Relaxed crystal structures

NaSi2N3 (Imm2), relaxed in HSE06:
{"group": "Imm2", "cell": {"a": 9.438, "b": 2.942, "c": 4.582}, "sites": [["Na", "2a", 0, 0, 0], ["Si", "4c", 0.3303, 0, 1.0054], ["N", "2b", 0, 0.5, 0.4107], ["N", "4c", 0.2156, 0, 0.7019]]}

KSi2N3 (Cmc21), relaxed in HSE06:
{"group": "Cmc2_1", "cell": {"a": 9.483, "b": 5.652, "c": 4.998}, "sites": [["K", "4a", 0, 0.1492, 0], ["Si", "8b", 0.1744, 0.359, 0.4927], ["N", "4a", 0, 0.3284, 0.5055], ["N", "8b", 0.2383, 0.3811, 0.1575]]}

KGe2N3 (Cmc21), relaxed in HSE06:
{"group": "Cmc2_1", "cell": {"a": 9.998, "b": 5.944, "c": 5.255}, "sites": [["K", "4a", 0, 0.1547, 0], ["Ge", "8b", 0.1733, 0.356, 0.48], ["N", "4a", 0, 0.2986, 0.5128], ["N", "8b", 0.2347, 0.3816, 0.1434]]}

KSi2N3 (Cc), relaxed in HSE06:
{"group": "Cc", "cell": {"a": 5.57, "b": 9.866, "c": 5.154, "beta": 108.63}, "sites": [["K", "4a", 0, 0.9339, 0], ["Si", "4a", -0.0284, 0.274, -0.079], ["Si", "4a", 0.0109, 0.5979, -0.0722], ["N", "4a", 0.2906, 0.6741, 0.0364], ["N", "4a", 0.4863, 0.9365, 0.073], ["N", "4a", 0.3009, 0.1984, 0.0524]]}

KSi2N3 (C2/c), relaxed in HSE06:
{"group": "C2/c", "cell": {"a": 9.762, "b": 5.486, "c": 5.522, "beta": 99.67}, "sites": [["K", "4e", 0, 0.8401, 0.25], ["Si", "8f", 0.1703, 0.361, 0.3273], ["N", "4e", 0, 0.3218, 0.25], ["N", "8f", 0.2328, 0.4176, 0.6438]]}

KSi2N3 (P21/c), relaxed in HSE06:
{"group": "P2_1/c", "cell": {"a": 5.238, "b": 5.267, "c": 5.555, "beta": 112.15}, "sites": [["K", "2c", 0, 0, 0.5], ["Si", "4e", 0.3358, 0.0712, 0.1046], ["N", "2a", 0, 0, 0], ["N", "4e", 0.4445, 0.1956, 0.8561]]}
